Relaxed crystal structures

Ba3Ge2O4Te3 (R3m), relaxed in r2SCAN:
{"group": "R3m", "cell": {"a": 10.423, "c": 11.22}, "sites": [["Ba", "9b", 0.1577, 0.8423, 0.821], ["Ge", "3a", 0, 0, -0.0056], ["Ge", "3a", 0, 0, 0.316], ["O", "3a", 0, 0, 0.154], ["O", "9b", 0.908, 0.092, 0.9471], ["Te", "9b", 0.1389, 0.8611, 0.3492]]}

Ba3CaMoO7 (Cmcm), relaxed in r2SCAN:
{"group": "Cmcm", "cell": {"a": 5.947, "b": 21.858, "c": 5.9}, "sites": [["Ba", "4c", 0, 0.7501, 0.25], ["Ba", "4c", 0, 0.9353, 0.25], ["Ba", "4c", 0, 0.5654, 0.25], ["Mo", "4c", 0, 0.3456, 0.25], ["Ca", "4c", 0, 0.151, 0.25], ["O", "4c", 0, 0.2581, 0.25], ["O", "4c", 0, 0.4362, 0.25], ["O", "4c", 0, 0.0487, 0.25], ["O", "16h", 0.2261, 0.3452, 0.0197]]}

Ba3CaMoO7 (P21/m), relaxed in r2SCAN:
{"group": "P2_1/m", "cell": {"a": 5.98, "b": 5.896, "c": 11.283, "beta": 105.08}, "sites": [["Ba", "2e", 0.0514, 0.25, 0.1298], ["Ba", "2e", 0.2507, 0.25, 0.4998], ["Ba", "2e", 0.4307, 0.25, 0.8705], ["Ca", "2e", 0.6511, 0.25, 0.3021], ["Mo", "2e", 0.844, 0.25, 0.6913], ["O", "2e", 0.6011, 0.25, 0.0969], ["O", "2e", 0.7308, 0.25, 0.5162], ["O", "2e", 0.9549, 0.25, 0.8718], ["O", "4f", 0.0657, 0.0205, 0.6808], ["O", "4f", 0.3757, 0.5189, 0.2996]]}

Ba3ZnMoO7 (Cmcm), relaxed in r2SCAN:
{"group": "Cmcm", "cell": {"a": 5.757, "b": 21.468, "c": 5.745}, "sites": [["Ba", "4c", 0, 0.7504, 0.25], ["Ba", "4c", 0, 0.9348, 0.25], ["Ba", "4c", 0, 0.5668, 0.25], ["Mo", "4c", 0, 0.3431, 0.25], ["Zn", "4c", 0, 0.1483, 0.25], ["O", "4c", 0, 0.2544, 0.25], ["O", "4c", 0, 0.4357, 0.25], ["O", "4c", 0, 0.0552, 0.25], ["O", "16h", 0.2351, 0.344, 0.0132]]}

Ba3CaMoO7 (P2/m), relaxed in r2SCAN:
{"group": "P2/m", "cell": {"a": 5.981, "b": 5.892, "c": 21.8, "beta": 89.67}, "sites": [["Ca", "1a", 0, 0, 0], ["Mo", "1e", 0.5, 0.5, 0], ["O", "4o", 0.7238, 0.2698, 0.9956], ["O", "2m", 0.9492, 0, 0.1053], ["O", "2n", 0.5197, 0.5, 0.0901], ["Ba", "2m", 0.5163, 0, 0.0899], ["Ba", "2n", 0.9973, 0.5, 0.0898], ["O", "2n", 0.0553, 0.5, 0.2027], ["O", "2m", 0.4817, 0, 0.218], ["Ba", "2n", 0.4882, 0.5, 0.2191], ["Ba", "2m", 0.0067, 0, 0.2185], ["Ca", "2n", 0.0018, 0.5, 0.3053], ["Mo", "2m", 0.5039, 0, 0.3079], ["O", "4o", 0.7275, 0.2311, 0.3032], ["O", "4o", 0.2771, 0.2293, 0.314], ["O", "2m", 0.533, 0, 0.3956], ["O", "2n", 0.9702, 0.5, 0.4124], ["Ba", "2m", 0.0015, 0, 0.4049], ["Ba", "2n", 0.5022, 0.5, 0.4045], ["Ca", "1g", 0.5, 0, 0.5], ["Mo", "1f", 0, 0.5, 0.5], ["O", "4o", 0.2271, 0.2697, 0.4938]]}

Ba3CaMoO7 (P21), relaxed in r2SCAN:
{"group": "P2_1", "cell": {"a": 5.904, "b": 6.398, "c": 11.032, "beta": 104.96}, "sites": [["Ba", "2a", 0.0514, 0.2025, 0.0938], ["Ba", "2a", 0.236, 0.306, 0.5061], ["Ca", "2a", 0.4374, 0.1941, 0.8786], ["Ba", "2a", 0.6427, 0.25, 0.2825], ["Mo", "2a", 0.8524, 0.2572, 0.7066], ["O", "2a", 0.6364, 0.3558, 0.0565], ["O", "2a", 0.6836, 0.2127, 0.5353], ["O", "2a", 1.0606, 0.316, 0.8715], ["O", "2a", -0.022, 0.5132, 0.654], ["O", "2a", 0.5992, 0.4107, 0.7436], ["O", "2a", 0.717, 1.0159, 0.7676], ["O", "2a", 0.1015, 0.0873, 0.6752]]}
